Relaxed structures: amorphous Hf78Si9Al5Te8 oxide

A learned potential made each cell by melting and quenching, and DFT then relaxed it at 0 K.

A cell of the glass, with its volume free (Al2Hf26O67Si3Te3), relaxed in r2SCAN+rVV10:
101
Lattice="10.759 0 0 0 10.759 0 0 0 10.759" pbc="T T T"
Hf 4.8 1.282 0.07
O 4.297 10.109 0.158
O 0.041 0.428 0.32
O 9.244 5.186 0.298
O 5.424 7.506 0.646
Si 9.78 9.929 0.594
O 2.001 5.914 0.722
O 9.781 2.689 0.839
Hf 1.944 10.247 0.76
O 4.269 2.963 0.915
O 6.549 4.602 0.908
O 2.76 8.304 1.116
O 8.443 7.365 1.227
Al 4.499 8.754 1.243
O 0.185 8.963 1.202
Hf 2.764 4.143 1.527
O 1.306 2.654 1.558
Hf 6.652 6.46 1.71
O 7.538 2.544 1.783
O 8.765 10.097 1.878
Al 9.52 5.545 2.03
O 2.987 0.403 2.236
O 5.629 0.912 2.168
O 4.377 5.185 2.207
Si 10.591 2.713 2.278
Hf 5.741 3.446 2.511
Hf 1.929 6.984 2.59
O 10.661 6.705 2.679
Hf 7.892 0.96 2.871
O 4.764 9.338 2.929
Si 4.39 0.169 3.019
O 10.309 4.146 2.966
O 8.09 5.398 2.962
Hf 9.953 8.553 3.133
O 9.91 1.487 3.157
O 1.983 5.018 3.306
O 1.325 8.742 3.381
O 3.821 3.108 3.544
O 6.271 7.175 3.541
O 3.472 7.097 3.833
O 6.803 2.287 4.108
O 5.949 4.659 4.104
Hf 3.974 5.133 4.366
O 8.616 7.841 4.411
O 4.31 0.703 4.531
O 1.109 2.557 4.45
O 8.172 0.253 4.757
Hf 7.587 5.928 4.842
O 10.309 9.654 4.794
Hf 5.022 7.973 4.884
Hf 0.53 4.513 4.975
Hf 2.933 2.117 5.187
Hf 10.427 1.025 5.269
O 1.024 6.782 5.417
Hf 1.67 8.967 5.388
O 1.628 0.347 5.588
O 9.488 5.408 5.621
O 6.118 9.543 5.645
Te 6.36 1.426 5.73
O 2.697 4.217 5.734
O 3.564 9.049 5.815
O 9.832 2.827 5.9
O 4.738 6.232 5.908
Hf 8.324 9.169 6.02
O 4.932 2.621 6.276
O 6.981 7.367 6.254
O 7.135 4.816 6.557
O 9.634 10.733 6.93
O 7.404 2.295 7.114
O 0.617 4.587 7.098
O 2.5 2.289 7.32
Hf 8.922 4.001 7.347
Hf 0.172 6.668 7.289
O 1.096 8.683 7.281
O 9.427 8.158 7.395
Te 5.451 9.636 7.522
Hf 6.082 6.18 7.719
Hf 2.523 4.37 7.893
O 7.277 9.739 7.852
O 4.933 7.932 8.049
O 4.585 4.644 8.248
Te 2.638 0.675 8.349
Hf 5.835 3.031 8.267
O 9.425 5.702 8.339
O 2.196 6.337 8.304
Hf 10.508 9.678 8.36
O 0.69 0.885 8.552
O 4.471 1.539 8.816
O 7.263 4.256 8.938
O 9.547 2.955 9.107
O 7.115 6.91 9.25
O 0.121 7.427 9.461
O 1.838 3.708 9.687
O 1.78 9.386 9.686
Hf 8.89 6.957 9.937
Hf 1.978 7.36 9.978
O 9.178 9.357 9.982
O 6.516 2.069 10.082
Hf 0.417 2.348 10.089
O 2.52 1.15 10.276
Hf 8.025 3.48 10.705

A cell of the glass, with its volume free (Al2Hf27O67Si3Te2), relaxed in r2SCAN+rVV10:
101
Lattice="10.638 0 0 0 10.638 0 0 0 10.638" pbc="T T T"
O 5.222 0.036 0.054
O 0.33 1.077 0.072
Te 9.543 2.644 0.069
Hf 7.353 5.36 0.328
O 0.43 8.156 0.277
O 5.313 5.881 0.686
Hf 9.114 8.834 0.811
Hf 2.72 3.76 0.892
Hf 0.359 6.31 1.444
Hf 5.433 9.075 1.357
O 9.146 5.273 1.482
O 6.254 2.024 1.641
O 7.388 9.68 1.608
O 3.078 1.731 1.745
O 3.668 7.99 1.681
Hf 1.157 1.041 1.903
O 0.949 3.117 1.855
O 9.274 2.285 1.979
O 2.137 5.471 1.97
O 9.96 10.224 2.133
Hf 7.857 0.835 2.3
O 4.245 3.997 2.25
O 6.839 4.981 2.331
O 6.366 7.522 2.372
O 9.629 7.649 2.481
Te 5.22 5.955 2.596
O 1.791 9.906 2.729
O 4.391 9.956 2.891
Hf 4.659 2.21 3.029
Si 2.971 8.766 2.977
O 1.516 7.637 3.139
Al 0.172 8.962 3.193
Hf 8.513 5.754 3.416
O 0.015 5.328 3.471
Hf 10.392 3.291 3.591
O 6.234 0.992 3.735
O 0.606 1.368 3.934
O 8.473 3.836 4.037
O 8.722 1.148 4.107
Hf 2.078 5.67 4.058
O 1.926 3.722 4.374
O 3.587 1.26 4.625
O 5.536 3.463 4.554
O 3.447 8.553 4.587
O 6.719 6.032 4.657
O 6.586 9.276 4.792
O 10.293 9.42 4.876
Hf 7.234 2.31 4.989
O 9.155 6.883 5.048
Hf 4.882 10.225 4.954
O 3.856 5.898 5.145
Al 10 0.557 5.288
Hf 1.94 2.037 5.473
Hf 7.351 7.739 5.614
O 10.44 3.172 5.7
O 1.402 6.657 5.69
O 5.875 1.153 6.149
Hf 5.502 5.045 6.088
Hf 10.509 7.868 6.291
O 0.707 0.794 6.478
O 8.668 1.141 6.518
O 7.352 3.786 6.458
Hf 3.191 7.587 6.51
O 4.287 9.404 6.783
O 6.1 7.079 6.986
O 1.589 8.754 6.982
Hf 9.16 3.31 7.169
O 8.604 8.251 7.171
O 4.927 3.41 7.293
O 2.482 2.284 7.356
Si 5.617 1.947 7.502
O 4.033 5.702 7.624
O 1.396 4.724 7.902
O 6.614 9.831 8.224
O 9.432 4.915 8.283
O 0.2 7.091 8.272
O 6.999 1.95 8.417
Hf 8.443 0.285 8.475
O 4.645 1.191 8.528
Hf 3.15 3.853 8.479
Hf 1.195 1.208 8.629
O 9.817 2.047 8.628
O 10.533 10.144 8.559
Si 0.257 5.504 8.72
O 3.259 7.95 8.745
Hf 7.309 7.868 8.799
Hf 4.554 9.818 8.814
Hf 1.246 8.746 9.078
O 6.488 5.921 9.155
O 2.486 10.381 9.246
Hf 4.504 6.443 9.509
O 8.527 9.292 9.632
O 1.97 2.784 9.797
O 5.5 8.26 9.974
O 3.042 5.247 10.069
O 4.527 3.27 10.15
Hf 5.953 1.961 10.307
O 0.435 5.428 10.315
O 7.618 3.476 10.419
O 8.3 1.078 10.574
O 8.212 7.154 10.576

A cell of the glass, with its volume free (Al2Hf26O67Si3Te3), relaxed in r2SCAN+rVV10:
101
Lattice="10.8471 0 0 0 10.8471 0 0 0 10.8471" pbc="T T T"
O 10.339 1.065 0.163
Al 10.439 2.925 0.207
O 2.693 4.672 0.199
Hf 9.517 8.291 0.229
Hf 8.447 0.781 0.651
O 0.715 7.305 0.691
Hf 5.271 8.365 0.684
O 4.946 10.277 0.755
O 4.336 3.03 1.043
Si 6.561 5.326 0.994
O 1.158 2.517 1.074
O 2.398 10.679 1.123
O 0.112 9.736 1.203
Al 0.823 0.717 1.311
O 9.026 2.916 1.37
O 5.29 6.301 1.423
O 7.92 5.939 1.652
Hf 2.529 3.643 1.918
O 6.496 3.993 1.921
O 9.484 7.821 2.315
O 6.642 8.612 2.277
O 3.849 8.473 2.428
Hf 0.461 6.639 2.531
O 8.597 10.832 2.466
O 2.227 5.667 2.644
Hf 3.842 10.606 2.648
O 5.698 0.785 2.665
Hf 5.253 2.724 2.909
Hf 8.351 4.032 2.946
O 0.52 0.677 3.056
O 3.284 1.734 3.062
O 10.285 4.95 3.138
Hf 4.1 6.647 3.158
Hf 10.257 9.731 3.233
Hf 7.701 7.221 3.352
O 4.095 4.375 3.504
Hf 6.905 10.285 3.59
O 1.364 3.322 3.7
O 0.868 8.204 3.695
O 6.91 2.895 4.045
O 5.751 6.856 4.259
O 7.809 5.533 4.401
O 8.354 8.859 4.4
O 2.61 10.34 4.351
O 9.321 3.171 4.497
Si 10.83 3.894 4.546
O 5.187 10.026 4.604
Hf 1.667 1.332 4.69
O 3.02 6.851 4.874
O 7.791 0.514 4.997
Hf 2.692 4.651 5.068
O 10.517 10.279 5.096
O 0.736 5.126 5.357
Hf 2.216 8.633 5.361
O 3.087 2.676 5.589
O 0.379 2.596 5.704
Hf 7.707 2.385 5.899
Hf 6.242 5.744 6.027
Hf 8.874 10.081 6.183
O 4.2 4.899 6.335
O 5.83 1.444 6.357
O 6.399 3.819 6.582
O 0.769 8.368 6.649
O 1.341 0.487 6.699
Hf 5.191 10.392 6.667
O 3.611 8.973 6.844
O 6.945 9.404 6.852
O 9.072 0.972 7.145
Hf 4.513 2.909 7.084
O 9.012 3.497 7.094
O 7.836 6.272 7.122
O 5.489 7.141 7.318
O 3.693 0.911 7.622
Hf 10.703 2.074 7.565
O 9.207 8.655 7.595
O 0.336 4.228 7.999
Te 10.751 7.532 8.05
Si 2.191 0.464 8.117
Hf 7.307 7.824 8.216
O 3.084 3.597 8.565
O 1.83 6.962 8.612
Hf 3.964 7.657 8.591
Te 9.367 4.495 8.713
O 5.685 10.481 8.774
O 1.267 1.541 8.921
O 5.402 2.64 8.966
O 2.354 9.983 9.063
O 3.956 5.803 9.168
Hf 1.812 4.998 9.294
O 9.515 2.723 9.427
O 0.037 8.769 9.522
O 5.812 7.962 9.676
O 8.58 7.199 9.755
Te 5.045 0.854 10.029
Hf 4.528 4.103 10.075
O 6.389 4.941 10.315
O 0.026 4.601 10.439
O 3.446 8.078 10.624
O 6.678 1.358 10.804
Hf 1.731 9.068 10.791
O 8.312 9.791 10.78

A cell of the glass, with its volume free (Al2Hf26O67Si3Te3), relaxed in r2SCAN+rVV10:
101
Lattice="10.9067 0 0 0 10.9067 0 0 0 10.9067" pbc="T T T"
O 9.973 4.139 0.429
O 2.26 5.271 0.437
O 5.122 5.722 0.426
O 1.866 8.129 0.386
O 4.736 8.361 0.373
Al 0.84 4.138 0.498
O 1.807 2.635 0.741
O 3.491 10.837 0.698
O 9.04 0.898 0.8
O 7.448 7.363 0.809
Hf 5.75 3.823 0.918
O 10.358 9.364 0.87
Hf 3.309 6.918 0.985
O 6.019 0.117 1.142
Hf 1.532 9.878 1.085
O 4.376 2.29 1.301
O 7.327 2.617 1.419
O 7.979 9.715 1.704
Al 7.037 8.285 2.288
Hf 7.565 0.872 2.363
Hf 2.896 3.018 2.53
O 1.051 4.127 2.482
O 6.703 4.817 2.467
Hf 4.503 10.854 2.628
O 2.896 9.488 2.663
O 4.334 4.369 2.786
Hf 9.82 9.286 2.812
O 3.174 6.92 2.93
O 5.544 8.977 2.929
O 0.576 10.388 2.952
O 2.894 1.177 3.32
O 10.757 7.528 3.322
O 5.902 1.129 3.586
Si 5.626 4.955 3.638
O 8.143 8.2 3.679
O 8.747 10.821 3.791
Si 0.695 3.671 4.001
O 0.011 2.215 4.197
O 5.507 6.496 4.212
Hf 4.094 8.161 4.206
Hf 1.988 10.505 4.426
O 8.029 2.533 4.522
O 2.26 3.455 4.572
Te 0.931 6.822 4.657
O 3.977 10.163 4.709
O 10.652 4.679 4.82
O 1.864 8.507 4.956
O 5.744 4.194 5.089
Hf 8.09 9.523 5.216
Hf 6.331 2.01 5.423
Hf 9.622 2.793 5.654
O 9.988 9.214 5.683
O 6.17 8.494 5.755
O 6.834 0.082 6.018
O 3.859 7.305 6.136
O 1.788 0.44 6.294
Hf 5.718 6.256 6.316
O 10.815 6.815 6.315
O 4.527 1.902 6.438
Hf 2.487 2.418 6.454
O 9.271 1.196 6.747
O 7.577 6.107 6.741
O 0.684 3.157 6.809
O 9.304 4.154 7.185
O 6.863 2.809 7.308
O 8.071 9.03 7.333
Te 6.225 9.511 7.417
Hf 10.167 8.421 7.525
O 3.321 3.852 7.586
Hf 0.251 4.96 7.632
O 1.995 6.066 7.789
Hf 3.102 7.792 7.93
O 1.262 8.699 7.85
O 5.553 4.967 7.984
Hf 7.593 4.625 8.083
O 5.552 7.687 8.097
Hf 5.033 2.803 8.231
Si 9.415 0.894 8.312
Hf 1.687 10.681 8.35
O 10.482 10.519 8.359
O 2.614 1.608 8.483
O 10.116 6.38 8.724
O 3.505 9.676 8.781
O 8.121 0.368 9.162
O 9.852 2.19 9.183
Hf 2.89 4.947 9.307
O 0.976 4.286 9.447
O 5.001 1.122 9.496
O 7.726 6.127 9.589
O 3.717 6.782 9.561
O 9.324 8.442 9.595
O 6.754 9.2 9.924
O 4.142 3.496 10.024
O 7.061 3.597 9.981
Hf 5.936 7.154 10.159
O 1.46 0.185 10.313
Hf 5.085 10.235 10.409
Hf 3.088 1.654 10.492
Te 9.298 6.743 10.471
Hf 8.608 10.022 10.689
Hf 8.756 2.7 10.8

A cell of the glass, with its volume free (Hf27O66Si3Te3), relaxed in r2SCAN+rVV10:
99
Lattice="10.7857 0 0 0 10.7857 0 0 0 10.7857" pbc="T T T"
O 8.51 2.143 0.041
O 10.73 10.094 0.001
O 0.242 2.937 0.313
O 9.65 5.122 0.267
O 2.396 1.164 0.441
Hf 6.516 1.727 0.501
O 6.631 3.852 0.627
O 1.765 7.048 0.553
O 5.022 8.19 0.584
Hf 1.186 5.134 0.821
O 4.431 5.587 0.796
O 8.025 8.681 0.843
O 2.567 9.278 0.86
O 2.579 3.712 1.001
Hf 8.607 6.756 1.017
O 4.693 0.197 1.179
Hf 0.548 8.605 1.156
Si 3.107 10.723 1.291
Hf 9.273 3.361 1.475
Hf 3.544 7.372 1.72
O 7.387 0.283 1.768
Hf 4.603 3.839 1.853
Hf 1.511 2.283 2.142
Si 8.11 9.659 2.144
O 10.17 7.125 2.291
O 10.318 1.717 2.404
O 5.838 2.122 2.432
O 0.253 4.235 2.443
O 7.443 6.132 2.457
O 2.311 5.796 2.617
O 2.387 0.426 2.725
O 9.64 9.618 2.683
Hf 5.589 10.541 2.978
O 1.315 8.671 3.05
O 4.049 9.225 3.097
O 3.377 2.975 3.203
O 8.339 3.222 3.234
O 4.746 6.783 3.278
O 7.032 9.146 3.27
O 5.743 4.374 3.578
Te 6.329 6.165 3.971
Hf 10.245 8.232 4.146
O 1.244 2.517 4.21
Hf 1.248 5.064 4.158
Hf 9.926 2.237 4.289
Hf 2.508 9.735 4.343
Hf 6.566 2.503 4.351
O 5.228 0.9 4.529
O 8.154 1.284 4.811
O 10.256 4.12 4.962
O 0.847 6.853 4.953
Hf 3.17 2.544 5.184
O 9.041 6.66 5.261
O 0.735 9.38 5.367
O 2.633 4.601 5.494
O 8.95 9.297 5.472
O 2.664 0.581 5.642
O 3.206 8.526 5.845
O 7.352 4.014 5.857
O 10.381 1.186 6.031
O 5.066 3.031 5.964
O 6.317 8.044 6.167
Hf 9.177 4.876 6.408
O 5.243 5.617 6.439
Hf 8.57 0.198 6.559
Hf 8.166 7.848 6.703
Hf 1.299 7.877 6.718
Si 5.93 4.191 6.767
O 6.764 0.836 6.937
O 2.081 2.732 6.982
Hf 4.589 7.508 7.017
Hf 1.245 0.792 7.113
O 0.298 5.517 7.144
O 2.709 6.709 7.546
Hf 2.194 4.74 7.635
O 8.378 6.14 7.84
O 10.364 7.745 7.83
O 8.269 9.347 8.044
O 1.113 9.698 7.952
Hf 5.374 0.258 8.161
O 4.862 9.148 8.245
O 9.567 3.817 8.278
O 6.35 3.922 8.293
O 9.572 0.596 8.37
O 3.655 1.167 8.584
O 3.806 4.417 8.782
O 5.192 6.756 8.928
O 1.039 1.544 8.961
Hf 10.135 5.932 8.995
Hf 10.142 9.444 9.038
Hf 10.015 2.27 9.436
O 1.138 5.07 9.502
O 6.344 0.471 9.77
Te 2.867 2.459 9.754
Hf 5.543 4.868 9.893
Te 6.166 8.104 9.928
O 10.036 7.589 10.307
O 7.072 6.405 10.43
O 4.669 2.762 10.701

A cell of the glass, with its volume free (Al2Hf26O65Si3Te2), relaxed in r2SCAN+rVV10:
98
Lattice="10.9216 0 0 0 10.9216 0 0 0 10.9216" pbc="T T T"
Hf 4.164 0.853 0.031
Hf 0.845 10.251 0.04
Hf 6.61 3.582 0.302
Te 9.462 5.257 0.338
O 9.546 10.626 0.284
Hf 1.152 3.088 0.467
O 2.251 8.813 0.699
O 5.226 5.06 0.937
O 7.489 1.785 1.013
O 4.77 7.941 0.979
O 5.018 2.423 1.093
O 2.754 4.216 1.185
O 10.266 1.904 1.552
O 8.309 4.31 1.587
O 4.372 10.649 1.622
O 10.854 4.49 1.709
O 7.02 7.013 1.725
O 2.207 1.908 1.909
O 0.706 10.506 1.985
O 7.563 10.297 2.188
Hf 3.475 8.965 2.409
Hf 4.921 6.345 2.504
Hf 9.669 10.791 2.51
Hf 3.798 3.11 2.563
Te 6.67 1.212 2.679
Hf 9.659 3.277 2.841
O 3.162 7.071 2.845
Hf 7.355 8.493 2.945
O 8.444 1.483 3.408
O 6.183 3.073 3.356
O 9.379 8.924 3.407
Hf 1.789 0.684 3.556
O 5.38 8.259 3.585
O 3.802 4.772 3.715
O 2.701 9.968 3.891
O 6.141 5.773 4.079
O 10.751 0.373 4.156
O 3.518 1.905 4.156
O 0.106 3.117 4.31
O 8.742 3.928 4.728
O 7.469 8.34 5.019
Hf 6.713 4.087 5.165
Si 3.688 4.827 5.345
Hf 5.868 7.29 5.493
Hf 9.415 8.659 5.521
O 1.733 1.081 5.586
Si 10.048 3.36 5.576
O 9.606 6.677 5.728
O 4.779 3.681 5.875
O 2.349 4.109 5.888
O 3.992 6.312 5.944
O 0.411 9.22 5.989
O 8.923 10.611 6.031
Hf 0.026 0.349 6.257
Hf 3.317 2.076 6.259
O 9.744 2.04 6.448
O 5.92 0.718 6.549
O 6.739 5.657 6.478
O 10.61 4.449 6.648
O 7.3 3.117 6.922
O 5.009 8.497 6.866
Hf 7.811 0.993 7.133
Si 9.992 5.968 7.1
O 3.533 0.704 7.722
O 1.752 2.514 7.738
O 0.525 6.469 7.718
O 9.523 8.511 7.694
Hf 1.534 4.499 7.855
Hf 0.726 8.634 7.96
Hf 5.228 10.329 8.003
O 0.898 10.744 8.041
Hf 4.146 7.004 8.086
O 7.244 10.115 8.116
O 3.401 5.05 8.156
O 8.922 5.574 8.215
Hf 7.108 4.657 8.356
O 5.953 6.364 8.749
O 2.548 8.189 8.664
O 9.093 0.685 8.787
Al 2.039 1.131 8.873
Hf 8.828 9.545 9.317
O 5.47 3.855 9.546
O 4.906 8.644 9.458
O 5.523 0.474 9.679
O 7.795 2.918 9.672
O 10.852 8.88 9.811
O 1.52 4.461 9.851
O 2.952 2.389 10.144
O 2.608 10.775 10.082
O 0.539 1.399 10.218
O 3.707 6.507 10.157
Hf 3.663 4.515 10.272
O 10.089 3.674 10.391
O 7.574 5.373 10.42
O 7.737 8.375 10.389
Hf 9.262 1.715 10.489
Al 3.434 8.237 10.452
Hf 6.226 7.205 10.631
